Relaxed structures: Fm-3m LaN(100) on P63/mmc WS2(0001)

3 cells of LaN(100) on 5 of WS2(0001), with [001] along [1-100]; the film is strained by +3.7% and −0.2% in the plane and −0.7% along its normal. The learned potential PET-MAD placed the film on the substrate, for up to three pairs of terminations. DFT then relaxed up to 6 Å on each side of the interface, with the rest of the substrate held and the rest of the film rigid, and the same atoms of each slab alone.

The interface (27 La, 27 N, 40 S and 20 W atoms), relaxed in r2SCAN+rVV10:
114
Lattice="0 5.4861 0 -7.9185 -2.7431 0 0 0 60.48" pbc="T T F"
S -6.334 -1.83 7.568
S -7.917 0.913 7.568
S -4.75 0.913 7.568
S -1.582 0.913 7.568
S -3.166 3.656 7.568
W -4.752 -0.916 9.129
W -6.335 1.827 9.129
W -3.168 1.827 9.129
W -0.001 1.827 9.129
W -1.584 4.57 9.129
S -6.335 -1.829 10.692
S -4.751 0.914 10.692
S -1.584 0.914 10.692
S -3.167 3.657 10.692
S 0 3.657 10.692
S -4.751 -0.914 13.744
S -6.335 1.829 13.744
S -3.167 1.829 13.744
S 0 1.829 13.744
S -1.584 4.572 13.744
W -6.335 -1.829 15.306
W -4.751 0.914 15.306
W -1.584 0.914 15.306
W -3.167 3.657 15.306
W 0 3.657 15.306
S -4.751 -0.914 16.868
S -6.335 1.829 16.868
S -3.167 1.829 16.868
S 0 1.829 16.868
S -1.584 4.572 16.868
S -6.335 -1.829 19.954
S -4.751 0.914 19.954
S -1.584 0.914 19.954
S -3.167 3.657 19.954
S 0 3.657 19.954
W -4.751 -0.914 21.516
W -6.335 1.829 21.516
W -3.167 1.829 21.516
W 0 1.829 21.516
W -1.584 4.572 21.516
S -6.335 -1.829 23.078
S -4.751 0.914 23.078
S -1.584 0.914 23.078
S -3.167 3.657 23.078
S 0 3.657 23.078
S -4.751 -0.918 26.161
S -6.334 1.826 26.156
S -3.169 1.826 26.156
S -0.001 1.822 26.157
S -1.584 4.565 26.157
W -6.338 -1.835 27.722
W -7.917 0.908 27.72
W -4.752 0.916 27.722
W -1.586 0.907 27.72
W -3.164 3.651 27.722
S -4.752 -0.924 29.285
S -6.339 1.822 29.296
S -3.165 1.821 29.296
S -0.01 1.827 29.297
S -1.574 4.57 29.298
La -7.447 -2.445 32.224
La -4.812 0.479 32.234
La -2.17 3.039 32.223
N -7.393 0.628 32.422
N -2.115 0.629 32.423
N -4.76 2.985 32.417
N -7.432 -2.304 34.731
N -4.796 0.404 34.713
N -2.159 3.185 34.73
La -7.444 0.346 34.781
La -2.158 0.347 34.781
La -4.801 3.123 34.781
La -7.435 -2.352 37.415
N -7.435 0.391 37.415
La -4.796 0.391 37.415
N -2.156 0.391 37.415
N -4.796 3.134 37.415
La -2.156 3.134 37.415
N -7.435 -2.352 40.041
La -7.435 0.391 40.041
N -4.796 0.391 40.041
La -2.156 0.391 40.041
La -4.796 3.134 40.041
N -2.156 3.134 40.041
La -7.435 -2.352 42.667
N -7.435 0.391 42.667
La -4.796 0.391 42.667
N -2.156 0.391 42.667
N -4.796 3.134 42.667
La -2.156 3.134 42.667
N -7.435 -2.352 45.294
La -7.435 0.391 45.294
N -4.796 0.391 45.294
La -2.156 0.391 45.294
La -4.796 3.134 45.294
N -2.156 3.134 45.294
La -7.435 -2.352 47.92
N -7.435 0.391 47.92
La -4.796 0.391 47.92
N -2.156 0.391 47.92
N -4.796 3.134 47.92
La -2.156 3.134 47.92
La -7.434 0.39 50.492
La -2.155 0.39 50.492
La -4.795 3.133 50.492
N -7.436 -2.349 50.575
N -4.796 0.394 50.575
N -2.157 3.137 50.575
N -7.432 0.381 52.901
N -2.153 0.381 52.901
N -4.793 3.124 52.901
La -7.433 -2.353 52.986
La -4.794 0.389 52.986
La -2.155 3.133 52.986

The strained slab of Fm-3m LaN(100) alone (27 La and 27 N atoms), relaxed in r2SCAN+rVV10:
54
Lattice="0 5.4861 0 -7.9185 -2.7431 0 0 0 34.56" pbc="T T F"
La -7.426 -2.437 6.867
La -4.787 0.306 6.867
La -2.147 3.049 6.867
N -7.448 0.653 7.007
N -2.169 0.653 7.007
N -4.809 3.396 7.007
N -7.429 -2.312 9.321
N -4.79 0.431 9.322
N -2.151 3.174 9.321
La -7.431 0.329 9.392
La -2.152 0.328 9.392
La -4.792 3.071 9.392
La -7.433 -2.355 12.027
N -7.433 0.388 12.027
La -4.794 0.388 12.027
N -2.154 0.388 12.027
N -4.794 3.131 12.027
La -2.154 3.131 12.027
N -7.433 -2.355 14.653
La -7.433 0.388 14.653
N -4.794 0.388 14.653
La -2.154 0.388 14.653
La -4.794 3.131 14.653
N -2.154 3.131 14.653
La -7.433 -2.355 17.279
N -7.433 0.388 17.279
La -4.794 0.388 17.279
N -2.154 0.388 17.279
N -4.794 3.131 17.279
La -2.154 3.131 17.279
N -7.433 -2.355 19.905
La -7.433 0.388 19.905
N -4.794 0.388 19.905
La -2.154 0.388 19.905
La -4.794 3.131 19.905
N -2.154 3.131 19.905
La -7.433 -2.355 22.532
N -7.433 0.388 22.532
La -4.794 0.388 22.532
N -2.154 0.388 22.532
N -4.794 3.131 22.532
La -2.154 3.131 22.532
La -7.432 0.388 25.104
La -2.153 0.388 25.104
La -4.793 3.131 25.104
N -7.434 -2.352 25.187
N -4.794 0.391 25.187
N -2.155 3.134 25.187
N -7.43 0.378 27.513
N -2.151 0.378 27.513
N -4.791 3.121 27.513
La -7.432 -2.356 27.598
La -4.792 0.387 27.598
La -2.153 3.13 27.598
